Relaxed structures from a DFT study of these cases:
- MoCl5 adsorbed on a full inhibitor layer of ethanol (bound by EtOH + OH* → C2H5O* + H2O; 3.4 per nm²) on amorphous MoO3 with 4.1 OH per nm² (a model of molybdenum's native oxide)
- the reaction [C2H5O]* + MoCl5 → Cl* + [C2H5O]MoCl4 at a full inhibitor layer of ethanol (bound by EtOH + OH* → C2H5O* + H2O; 3.4 per nm²) on amorphous MoO3 with 4.1 OH per nm² (a model of molybdenum's native oxide)
- the reaction O-H* + MoCl5 → O-MoCl4* + HCl at a full inhibitor layer of ethanol (bound by EtOH + OH* → C2H5O* + H2O; 3.4 per nm²) on amorphous MoO3 with 4.1 OH per nm² (a model of molybdenum's native oxide)
- MoCl5 adsorbed on a full inhibitor layer of ethanol (bound by EtOH + OH* → C2H5O* + H2O; 3.4 per nm²), less one molecule per cell, on amorphous MoO3 with 4.1 OH per nm² (a model of molybdenum's native oxide)
- the reaction O-H* + MoCl5 → O-MoCl4* + HCl at a full inhibitor layer of ethanol (bound by EtOH + OH* → C2H5O* + H2O; 3.4 per nm²), less one molecule per cell, on amorphous MoO3 with 4.1 OH per nm² (a model of molybdenum's native oxide)
- the reaction [C2H5O]* + MoCl5 → Cl* + [C2H5O]MoCl4 at a full inhibitor layer of ethanol (bound by EtOH + OH* → C2H5O* + H2O; 3.4 per nm²), less one molecule per cell, on amorphous MoO3 with 4.1 OH per nm² (a model of molybdenum's native oxide)
- the reaction MoCl5 → MoCl4* + Cl* at a full inhibitor layer of ethanol (bound by EtOH + OH* → C2H5O* + H2O; 3.4 per nm²), less one molecule per cell, on amorphous MoO3 with 4.1 OH per nm² (a model of molybdenum's native oxide)

They can include metastable forms and reference structures, such as a clean host or a free molecule. Learned potentials proposed many of the starting structures, and made any amorphous part.

A slab (C6ClH17Mo24O74), relaxed in r2SCAN+rVV10 with the first 43 atoms held:
122
Lattice="13 0 0 -6.5 11.2583 0 0 0 30" pbc="T T F"
O -2.151 4.494 6
O -0.95 9.185 7.229
O 8.567 1.091 7.396
Mo -2.117 4.834 7.626
O -1.539 6.527 7.747
O 6.435 5.624 7.984
O 9.152 5.327 8.115
O -0.499 4.087 8.322
O 10.257 3.019 8.43
O 5.813 8.746 8.506
O 2.169 2.164 8.592
O 3.189 4.625 8.637
Mo -1.074 8.255 8.609
O 0.763 7.199 8.722
Mo 8.963 1.84 8.828
O 2.924 8.847 8.979
O 7.749 3.328 9.081
Mo 7.602 5.463 9.164
O -2.623 8.65 9.317
O 4.824 2.537 9.488
Mo 2.947 3.269 9.6
O 0.022 9.267 9.84
O 9.829 0.616 9.915
O -0.38 1.605 9.937
O 7.693 7.056 9.885
Mo 1.635 8.255 9.87
Mo -0.291 3.282 9.985
O -5.095 9.765 10.029
O 7.378 1.193 10.089
Mo 6.277 8.704 10.109
O -2.503 11.09 10.23
Mo 6.331 2.698 10.397
O 1.331 3.843 10.587
O 6.424 4.612 10.554
O -1.199 6.78 10.633
O 5.244 7.024 10.683
O 5.21 9.742 10.908
Mo -3.538 9.984 10.949
O 9.081 5.018 10.977
O -1.529 3.874 11.064
O 2.178 7.141 11.236
O 3.85 4.557 11.278
O 2.118 9.838 11.312
O 3.033 2.057 11.457
Mo 9.024 0.252 11.624
O 9.065 2.455 11.696
Mo 4.892 5.773 11.881
O -2.731 8.574 11.963
O 5.967 2.45 12.056
Mo 9.667 4.037 12.288
Mo -1.508 7.237 12.26
O 7.14 8.229 12.347
O -4.081 10.906 12.348
O 10.319 0.199 12.673
O 0.176 7.754 12.727
O 7.537 0.521 12.848
O -2.127 5.747 12.944
Mo 2.739 1.698 13.138
O 0.858 2.034 13.067
O 6.135 5.136 13.064
O 3.914 6.669 13.081
Mo 1.942 7.098 13.217
O 11.056 3.063 13.51
O 4.581 0.726 13.597
O 8.594 4.388 13.624
O 3.344 3.077 13.886
O 1.474 5.628 13.888
Mo 6.287 1.205 13.973
Mo 7.144 8.341 14.08
Mo -0.547 2.262 14.287
O -1.771 8.049 14.372
O 2.211 8.245 14.457
O 6.534 2.91 14.594
O -4.462 9.186 14.636
O 5.708 9.216 14.638
O 7.275 6.663 14.83
O 2.202 0.749 14.937
Mo 6.745 4.808 14.853
H -2.204 10.756 14.867
O 11.986 0.745 15.018
H 2.869 9.55 15.115
O 6.602 0.319 15.362
O -0.011 3.267 15.533
O 3.369 10.337 15.47
O 5.298 5.018 15.652
H -1.255 5.651 15.678
O -2.397 10.389 15.755
Mo -2.132 8.369 16.039
H -2.637 4.708 16.236
O 7.894 4.493 16.347
Mo 4.989 10.24 16.312
Mo -4.281 10.946 16.379
C -1.979 5.543 16.491
O -2.846 6.714 16.526
O -6.005 10.481 16.588
O -0.654 8.376 16.831
O 4.876 8.801 17.161
O -3.674 9.136 17.247
O 11.251 0.225 17.63
H -0.266 1.632 17.554
H 11.072 2.252 17.565
H 7.568 8.103 17.612
O 2.523 0.721 17.665
H -0.628 4.487 17.745
C -1.29 5.351 17.818
C 11.744 1.508 18.004
Mo 7.679 4.055 18.144
H -0.677 6.218 18.066
C -4.529 8.394 18.158
Cl 5.969 2.615 18.391
H -3.986 7.49 18.424
H -2.012 5.178 18.617
O 9.108 3.359 18.706
O 7.416 5.453 19.047
H -5.465 10.083 19.137
C -4.863 9.208 19.382
C 11.79 1.624 19.507
H -0.866 2.623 19.777
H 12.479 0.893 19.93
H 10.799 1.477 19.934
H -3.956 9.536 19.892
H 7.561 8.58 20.064

A slab (C8Cl5H22Mo25O75, net moment 1 μB), relaxed in r2SCAN+rVV10 with the first 43 atoms held:
135
Lattice="13 0 0 -6.5 11.2583 0 0 0 30" pbc="T T F"
O -2.151 4.494 6
O -0.95 9.185 7.229
O 8.567 1.091 7.396
Mo -2.117 4.834 7.626
O -1.539 6.527 7.747
O 6.435 5.624 7.984
O 9.152 5.327 8.115
O -0.499 4.087 8.322
O 10.257 3.019 8.43
O 5.813 8.746 8.506
O 2.169 2.164 8.592
O 3.189 4.625 8.637
Mo -1.074 8.255 8.609
O 0.763 7.199 8.722
Mo 8.963 1.84 8.828
O 2.924 8.847 8.979
O 7.749 3.328 9.081
Mo 7.602 5.463 9.164
O -2.623 8.65 9.317
O 4.824 2.537 9.488
Mo 2.947 3.269 9.6
O 0.022 9.267 9.84
O 9.829 0.616 9.915
O -0.38 1.605 9.937
O 7.693 7.056 9.885
Mo 1.635 8.255 9.87
Mo -0.291 3.282 9.985
O -5.095 9.765 10.029
O 7.378 1.193 10.089
Mo 6.277 8.704 10.109
O -2.503 11.09 10.23
Mo 6.331 2.698 10.397
O 1.331 3.843 10.587
O 6.424 4.612 10.554
O -1.199 6.78 10.633
O 5.244 7.024 10.683
O 5.21 9.742 10.908
Mo -3.538 9.984 10.949
O 9.081 5.018 10.977
O -1.529 3.874 11.064
O 2.178 7.141 11.236
O 3.85 4.557 11.278
O 2.118 9.838 11.312
O 3.036 2.076 11.46
Mo 9.019 0.255 11.626
O 9.09 2.442 11.654
Mo 4.9 5.77 11.883
O -2.733 8.56 11.974
O 6.001 2.483 12.064
Mo 9.69 4.018 12.263
Mo -1.53 7.203 12.264
O 7.137 8.244 12.324
O -4.078 10.923 12.33
O 10.323 0.184 12.658
O 0.137 7.726 12.775
O 7.57 0.56 12.907
O -2.111 5.673 12.909
Mo 2.777 1.731 13.15
O 0.891 2.04 13.119
O 6.173 5.195 13.067
O 3.898 6.65 13.078
Mo 1.931 7.065 13.213
O 4.613 0.823 13.495
O 11.067 2.989 13.503
O 8.616 4.326 13.612
O 3.348 3.137 13.878
O 1.465 5.587 13.869
Mo 6.272 1.268 13.967
Mo 7.225 8.331 14.056
Mo -0.57 2.131 14.277
O -1.966 7.834 14.401
O 2.199 8.197 14.467
O -4.477 9.348 14.534
O 6.498 2.963 14.6
O 5.739 9.004 14.726
O 12.02 0.505 14.781
Mo 6.876 4.881 14.842
O 7.589 6.646 14.768
O 2.361 0.776 14.985
H 2.871 9.443 15.148
O 6.445 0.36 15.4
O 3.389 10.219 15.515
O 5.452 5.222 15.642
O -0.127 2.979 15.67
H -0.968 5.649 15.707
H -1.456 10.829 15.774
O -2.256 10.267 15.899
Mo -1.974 8.262 16.078
O 7.966 4.412 16.336
Mo 5.029 10.262 16.291
Mo -4.191 10.86 16.333
O -0.365 8.463 16.527
O -5.938 10.508 16.531
H -2.093 4.639 16.614
O 8.919 1.887 16.684
H 3.952 2.983 16.665
C -1.464 5.528 16.676
O -2.384 6.637 16.897
O -3.715 8.917 17.079
H 7.416 8.027 17.215
O 5.023 8.931 17.313
O 11.331 0.393 17.448
O 6.399 2.421 17.562
Mo 8.102 3.035 17.58
H 0.211 4.604 17.594
O 2.65 0.518 17.704
C 4.133 3.224 17.714
H 4.427 4.269 17.794
C -0.46 5.44 17.796
C -4.682 8.138 17.826
H 0.138 6.351 17.857
H 8.751 7.151 17.977
H 4.889 1.269 18.267
C 5.184 2.319 18.315
H 3.202 3.068 18.259
H 0.015 0.912 18.466
C 11.934 0.881 18.648
O 9.583 3.906 18.557
H 11.577 1.906 18.771
H -0.954 5.276 18.753
H -5.467 9.784 18.981
C -4.998 8.813 19.137
H 5.415 2.595 19.346
Cl 7.078 4.991 19.275
H 7.315 8.183 19.705
H -4.092 8.953 19.727
H 5.376 10.231 19.652
C 11.577 0.006 19.825
Cl 8.237 1.859 19.78
H 10.505 0.038 20.015
Mo 9.235 4.241 20.313
Cl -3.042 6.355 20.6
H 12.094 0.373 20.712
Cl -1.842 3.355 21.168
Cl 8.014 3.99 22.205

A slab (C8H22Mo24O75), relaxed in r2SCAN+rVV10 with the first 43 atoms held:
129
Lattice="13 0 0 -6.5 11.2583 0 0 0 27.5" pbc="T T F"
O -2.151 4.494 6
O -0.95 9.185 7.229
O 8.567 1.091 7.396
Mo -2.117 4.834 7.626
O -1.539 6.527 7.747
O 6.435 5.624 7.984
O 9.152 5.327 8.115
O -0.499 4.087 8.322
O 10.257 3.019 8.43
O 5.813 8.746 8.506
O 2.169 2.164 8.592
O 3.189 4.625 8.637
Mo -1.074 8.255 8.609
O 0.763 7.199 8.722
Mo 8.963 1.84 8.828
O 2.924 8.847 8.979
O 7.749 3.328 9.081
Mo 7.602 5.463 9.164
O -2.623 8.65 9.317
O 4.824 2.537 9.488
Mo 2.947 3.269 9.6
O 0.022 9.267 9.84
O 9.829 0.616 9.915
O -0.38 1.605 9.937
O 7.693 7.056 9.885
Mo 1.635 8.255 9.87
Mo -0.291 3.282 9.985
O -5.095 9.765 10.029
O 7.378 1.193 10.089
Mo 6.277 8.704 10.109
O -2.503 11.09 10.23
Mo 6.331 2.698 10.397
O 1.331 3.843 10.587
O 6.424 4.612 10.554
O -1.199 6.78 10.633
O 5.244 7.024 10.683
O 5.21 9.742 10.907
Mo -3.538 9.984 10.949
O 9.081 5.018 10.977
O -1.529 3.874 11.064
O 2.178 7.141 11.236
O 3.85 4.557 11.278
O 2.118 9.838 11.312
O 3.02 2.077 11.459
Mo 9.023 0.253 11.625
O 9.083 2.442 11.659
Mo 4.901 5.767 11.884
O -2.733 8.563 11.98
O 6.003 2.485 12.065
Mo 9.68 4.018 12.269
Mo -1.522 7.212 12.263
O -4.087 10.918 12.33
O 7.108 8.247 12.354
O 10.318 0.184 12.668
O 0.152 7.743 12.754
O 7.557 0.548 12.877
O -2.119 5.695 12.919
Mo 2.764 1.732 13.149
O 6.145 5.147 13.081
O 3.904 6.658 13.074
O 0.88 2.036 13.152
Mo 1.938 7.096 13.212
O 4.6 0.822 13.47
O 11.078 3.002 13.482
O 8.602 4.333 13.609
Mo 6.264 1.238 13.948
O 3.34 3.135 13.877
O 1.472 5.631 13.897
Mo 7.199 8.337 14.085
Mo -0.595 2.128 14.296
O -1.876 7.863 14.411
O 2.217 8.253 14.444
O 6.51 2.908 14.64
O -4.472 9.314 14.571
O 12.027 0.49 14.794
O 7.506 6.644 14.789
O 5.732 9.035 14.772
Mo 6.833 4.86 14.863
O 2.381 0.758 14.986
H 2.881 9.454 15.182
O 6.424 0.26 15.337
O 3.392 10.21 15.603
O -0.158 2.982 15.686
O 5.404 5.163 15.67
H -1.447 10.77 15.729
O 9.413 1.945 15.8
H -0.939 5.653 15.831
O -2.253 10.228 15.924
Mo -2.017 8.223 16.097
O 7.957 4.426 16.317
H -2.251 4.605 16.344
Mo 5.044 10.298 16.335
Mo -4.166 10.869 16.349
C -1.644 5.462 16.646
O -5.915 10.54 16.567
O -0.452 8.331 16.702
O -2.57 6.573 16.781
Mo 8.568 2.781 17.01
H 4.676 2.755 17.056
O -3.73 8.908 17.121
H 7.347 8.151 17.232
O 5.073 8.982 17.383
O 11.369 0.449 17.48
O 7.118 1.804 17.543
O 2.71 0.539 17.705
H -0.237 4.395 17.827
C 8.268 8.135 17.819
C -0.928 5.23 17.95
H 8.627 7.107 17.867
C 4.993 2.787 18.1
H 5.548 0.699 18.193
H -0.352 6.114 18.23
O 9.608 3.074 18.32
H 5.429 3.768 18.301
H 0.133 0.884 18.404
C 5.98 1.682 18.396
C 12.062 0.99 18.606
H 11.809 2.05 18.635
H 4.105 2.66 18.72
H -1.64 4.992 18.74
H -5.301 9.747 19.137
C -4.967 8.709 19.194
H 6.324 1.709 19.434
H 7.256 8.131 19.699
H -4.056 8.669 19.793
H 5.345 10.461 19.795
C 11.646 0.272 19.868
H 10.583 0.422 20.059
H 12.21 0.672 20.713
